Relaxed structures: CaAg2Se2

Films of CaAg2Se2 with (11-20) faces were cut to different thicknesses. Each has the bulk's composition, and bare surfaces. Indices refer to the conventional cell of the ordered crystal (P-3m1). The in-plane lattice was held at the bulk's, and all atoms relaxed.

CaAg2Se2 (P-3m1), relaxed in HSE06 (VASP):
{"group": "P-3m1", "cell": {"a": 4.362, "c": 7.087}, "sites": [["Ag", "2d", "1/3", "2/3", 0.382], ["Ca", "1a", 0, 0, 0], ["Se", "2d", "1/3", "2/3", 0.7728]]}

The (11-20) surface of CaAg2Se2 (P-3m1), 4.3 Å film, relaxed in HSE06 (VASP):
10
Lattice="7.093 0 0 0 7.5571 0 0 0 15.1451" pbc="T T F"
Se 1.659 1.387 6.343
Se 5.434 6.17 6.343
Ag 4.408 1.081 6.79
Ag 2.685 6.476 6.79
Ca 0 3.779 6.946
Ca 0 0 8.2
Ag 2.685 2.697 8.355
Ag 4.408 4.86 8.355
Se 5.434 2.391 8.802
Se 1.659 5.166 8.802

The (11-20) surface of CaAg2Se2 (P-3m1), 4.3 Å film, relaxed in PBEsol (GPAW):
10
Lattice="6.9644 0 0 0 7.4306 0 0 0 15.1451" pbc="T T F"
Se 1.617 1.306 6.291
Se 5.348 6.125 6.291
Ag 4.36 1.037 6.926
Ca 0 3.715 6.904
Ag 2.605 6.393 6.926
Ca 0 0 8.242
Ag 2.605 2.678 8.219
Ag 4.36 4.753 8.219
Se 5.348 2.409 8.854
Se 1.617 5.021 8.854

The (11-20) surface of CaAg2Se2 (P-3m1), 4.3 Å film, relaxed in r2SCAN (VASP):
10
Lattice="7.1164 0 0 0 7.5087 0 0 0 15.1451" pbc="T T F"
Se 1.651 1.356 6.309
Se 5.466 6.153 6.309
Ag 4.432 1.052 6.877
Ca 0 3.754 6.928
Ag 2.684 6.457 6.877
Ca 0 0 8.217
Ag 2.684 2.703 8.268
Ag 4.432 4.806 8.268
Se 5.466 2.399 8.836
Se 1.651 5.11 8.836

The (11-20) surface of CaAg2Se2 (P-3m1), 6.4 Å film, relaxed in HSE06 (VASP):
15
Lattice="7.093 0 0 0 7.5571 0 0 0 17.2901" pbc="T T F"
Se 1.626 1.312 6.34
Se 5.467 6.245 6.34
Ag 4.288 1.149 6.742
Ca 0 3.779 6.659
Ag 2.805 6.409 6.742
Ca 0 0 8.645
Ag 2.387 2.355 8.645
Se 5.467 2.546 8.645
Se 1.626 5.011 8.645
Ag 4.706 5.202 8.645
Ag 4.288 1.149 10.548
Ag 2.805 6.409 10.548
Ca 0 3.779 10.631
Se 1.626 1.312 10.95
Se 5.467 6.245 10.95

The (11-20) surface of CaAg2Se2 (P-3m1), 6.4 Å film, relaxed in PBEsol (GPAW):
15
Lattice="6.9644 0 0 0 7.4306 0 0 0 17.2901" pbc="T T F"
Se 1.6 1.242 6.331
Se 5.364 6.189 6.331
Ca 0 3.715 6.621
Ag 4.204 1.134 6.893
Ag 2.76 6.296 6.893
Ca 0 0 8.645
Ag 2.256 2.256 8.645
Se 5.387 2.58 8.645
Se 1.577 4.851 8.645
Ag 4.708 5.175 8.645
Ag 4.204 1.134 10.397
Ag 2.76 6.296 10.397
Ca 0 3.715 10.669
Se 1.6 1.242 10.96
Se 5.364 6.189 10.96

The (11-20) surface of CaAg2Se2 (P-3m1), 6.4 Å film, relaxed in r2SCAN (VASP):
15
Lattice="7.1164 0 0 0 7.5087 0 0 0 17.2901" pbc="T T F"
Se 1.623 1.278 6.326
Se 5.493 6.231 6.326
Ca 0 3.754 6.62
Ag 4.251 1.163 6.841
Ag 2.865 6.346 6.841
Ca 0 0 8.645
Ag 2.334 2.313 8.645
Se 5.522 2.554 8.645
Se 1.594 4.955 8.645
Ag 4.782 5.196 8.645
Ag 4.251 1.163 10.45
Ag 2.865 6.346 10.45
Ca 0 3.754 10.67
Se 1.623 1.278 10.964
Se 5.493 6.231 10.964

The (11-20) surface of CaAg2Se2 (P-3m1), 8.6 Å film, relaxed in HSE06 (VASP):
20
Lattice="7.093 0 0 0 7.5571 0 0 0 19.4352" pbc="T T F"
Se 1.654 1.358 6.332
Se 5.439 6.199 6.332
Ag 4.366 1.1 6.709
Ca 0 3.779 6.736
Ag 2.727 6.457 6.709
Ca 0 0 8.407
Ag 2.633 2.526 8.529
Ag 4.46 5.031 8.529
Se 5.474 2.498 8.67
Se 1.619 5.059 8.67
Se 1.619 1.281 10.765
Se 5.474 6.276 10.765
Ag 4.46 1.253 10.906
Ag 2.633 6.305 10.906
Ca 0 3.779 11.028
Ca 0 0 12.699
Ag 2.727 2.678 12.726
Ag 4.366 4.879 12.726
Se 5.439 2.421 13.103
Se 1.654 5.136 13.103

The (11-20) surface of CaAg2Se2 (P-3m1), 8.6 Å film, relaxed in PBEsol (GPAW):
20
Lattice="6.9644 0 0 0 7.4306 0 0 0 19.4352" pbc="T T F"
Se 1.643 1.323 6.334
Se 5.321 6.108 6.334
Ag 4.312 1.062 6.85
Ca 0 3.715 6.757
Ag 2.652 6.368 6.85
Ca 0 0 8.408
Ag 2.579 2.485 8.523
Ag 4.385 4.945 8.523
Se 5.384 2.482 8.73
Se 1.581 4.949 8.73
Se 1.581 1.233 10.706
Se 5.384 6.197 10.706
Ag 4.385 1.23 10.913
Ag 2.579 6.201 10.913
Ca 0 3.715 11.027
Ag 2.652 2.653 12.585
Ag 4.312 4.778 12.585
Ca 0 0 12.679
Se 5.321 2.393 13.102
Se 1.643 5.038 13.102

The (11-20) surface of CaAg2Se2 (P-3m1), 8.6 Å film, relaxed in r2SCAN (VASP):
20
Lattice="7.1164 0 0 0 7.5087 0 0 0 19.4352" pbc="T T F"
Se 1.666 1.35 6.333
Se 5.451 6.158 6.333
Ca 0 3.754 6.732
Ag 4.384 1.076 6.795
Ag 2.733 6.433 6.795
Ca 0 0 8.404
Ag 2.676 2.518 8.525
Ag 4.441 4.991 8.525
Se 5.512 2.495 8.702
Se 1.605 5.014 8.702
Se 1.605 1.26 10.733
Se 5.512 6.249 10.733
Ag 4.441 1.237 10.91
Ag 2.676 6.272 10.91
Ca 0 3.754 11.032
Ag 2.733 2.678 12.64
Ag 4.384 4.831 12.64
Ca 0 0 12.704
Se 5.451 2.404 13.102
Se 1.666 5.105 13.102
